Relaxed structures: Fddd TiGe2(010) on Fm-3m ZrB12(111)

1 cell of TiGe2(010) on 1 of ZrB12(111), with [10-1] along [10-1]; the film is strained by +4.2% and +3.5% in the plane and −1.4% along its normal. The learned potential PET-MAD placed the film on the substrate, for up to three pairs of terminations. DFT then relaxed up to 6 Å on each side of the interface, with the rest of the substrate held and the rest of the film rigid, and the same atoms of each slab alone.

The slab of Fm-3m ZrB12(111) alone (36 B and 3 Zr atoms), relaxed in r2SCAN+rVV10:
39
Lattice="5.2242 0 0 -2.6121 4.5243 0 0 0 25.6" pbc="T T F"
B 2.616 0.589 7.085
B 1.813 1.976 7.086
B 3.416 1.977 7.079
Zr 5.219 0.005 7.872
B -0.868 2.517 8.329
B 0.866 2.521 8.327
B -0.001 4.021 8.327
B 1.722 0.024 9.784
B 3.497 0.024 9.787
B 0.879 1.484 9.783
B 4.338 1.484 9.786
B 1.768 3.019 9.785
B 3.453 3.02 9.785
B 0 1.993 11.234
B -0.886 3.528 11.234
B 0.886 3.528 11.235
Zr 2.612 1.508 11.915
B 0 1.023 12.601
B -1.726 4.013 12.601
B 1.726 4.013 12.601
B 1.772 0 14.048
B 3.452 0 14.048
B -0.886 1.535 14.048
B 0.886 1.535 14.048
B -1.726 2.989 14.048
B 1.726 2.989 14.048
B 0.862 0.495 15.469
B 4.319 0.51 15.522
B 2.579 3.494 15.517
Zr 0.091 3.068 16.114
B 1.735 0.996 16.801
B 3.475 0.961 16.954
B 2.537 2.537 16.963
B 2.134 0.087 18.22
B -0.578 1.697 18.205
B 1.136 1.826 18.191
B -1.46 3.181 18.206
B 3.794 0.179 18.52
B 2.043 3.234 18.513

The strained slab of Fddd TiGe2(010) alone (12 Ge and 6 Ti atoms), relaxed in r2SCAN+rVV10:
18
Lattice="5.2242 0 0 -2.6121 4.5243 0 0 0 25.6" pbc="T T F"
Ge -2.025 4.197 6.958
Ti 2.071 1.875 7.644
Ge -0.532 2.029 8.029
Ge 0.866 4.231 8.712
Ti -1.768 4.177 9.664
Ge 2.12 1.929 10.338
Ge -0.476 1.937 10.974
Ti 0.848 4.197 11.601
Ge -1.771 4.196 12.431
Ge 2.147 1.931 13.164
Ti -0.465 1.933 13.907
Ge 0.837 4.196 14.617
Ge -1.773 4.195 15.183
Ti 2.145 1.933 15.881
Ge -0.462 1.931 16.834
Ge 0.848 4.19 17.454
Ti -1.762 4.203 17.862
Ge 2.172 1.928 18.544

The interface (36 B, 12 Ge, 6 Ti and 3 Zr atoms), relaxed in r2SCAN+rVV10:
57
Lattice="5.2242 0 0 -2.6121 4.5243 0 0 0 38.4" pbc="T T F"
B 0.62 1.372 7.008
B -1.135 4.42 7.018
B 4.1 1.421 7.311
B 1.528 2.794 7.299
B 3.256 2.884 7.274
B 0.542 4.482 7.338
B 0.067 1.998 8.617
B -0.846 3.58 8.607
B 0.879 3.52 8.734
Zr 2.563 1.488 9.453
B 0.014 1.029 10.024
B -1.711 4.023 10.02
B 1.744 4.021 10.065
B 1.772 0 11.488
B 3.452 0 11.488
B -0.886 1.535 11.488
B 0.886 1.535 11.488
B -1.726 2.989 11.488
B 1.726 2.989 11.488
B 0.886 0.512 12.935
B 4.338 0.512 12.935
B 2.612 3.501 12.935
Zr 0 3.016 13.621
B 1.723 1.006 14.304
B 3.491 0.988 14.297
B 2.632 2.538 14.306
B 0.807 1.528 15.716
B 0.879 4.499 15.74
B 1.718 0.023 15.792
B -0.883 1.533 15.766
B 1.718 3.04 15.757
B -1.736 3.087 15.752
B 2.701 0.51 17.243
B 1.652 1.964 17.192
B 3.451 2.124 17.233
Zr 5.201 0.006 17.663
B 0.783 2.352 18.604
B -0.991 2.727 18.663
B 0.077 4.046 18.656
Ge 2.493 2.455 19.942
Ti 1.229 0.176 20.473
Ge 3.807 0.16 20.799
Ge -0.105 2.454 21.86
Ti 2.509 2.427 22.574
Ge 1.186 0.171 23.224
Ge 3.793 0.171 23.95
Ti -0.111 2.428 24.597
Ge 2.496 2.437 25.353
Ge 1.19 0.172 26.086
Ti 3.803 0.174 26.828
Ge -0.119 2.436 27.539
Ge 2.494 2.435 28.104
Ti 1.188 0.173 28.803
Ge 3.806 0.172 29.755
Ge -0.109 2.431 30.376
Ti 2.506 2.443 30.784
Ge 1.216 0.168 31.465

The slab of Fm-3m ZrB12(111) alone (36 B and 3 Zr atoms), relaxed in r2SCAN+rVV10:
39
Lattice="5.2242 0 0 -2.6121 4.5243 0 0 0 25.6" pbc="T T F"
B 0.62 1.372 7.076
B -1.135 4.42 7.086
B 3.256 2.884 7.341
B 4.1 1.421 7.378
B 1.528 2.794 7.366
B 0.542 4.482 7.406
B 0.067 1.998 8.684
B -0.846 3.58 8.675
B 0.879 3.52 8.801
Zr 2.563 1.488 9.52
B 0.014 1.029 10.092
B -1.711 4.023 10.087
B 1.744 4.021 10.132
B 1.772 0 11.556
B 3.452 0 11.556
B -0.886 1.535 11.556
B 0.886 1.535 11.556
B -1.726 2.989 11.556
B 1.726 2.989 11.556
B 0.886 0.512 13.003
B 4.338 0.512 13.003
B 2.612 3.501 13.003
Zr 0 3.016 13.688
B 1.723 0.993 14.373
B 3.499 0.994 14.365
B 2.613 2.531 14.373
B -0.859 1.51 15.823
B 0.834 1.504 15.829
B -1.74 3.047 15.832
B 1.718 3.043 15.823
B -0.9 4.502 15.824
B 0.872 4.501 15.814
B 2.603 0.514 17.275
B 1.73 2.017 17.282
B 3.467 2.017 17.285
Zr 2.61 4.506 17.772
B -0.824 2.568 18.533
B 0.781 2.558 18.515
B -0.02 3.953 18.521
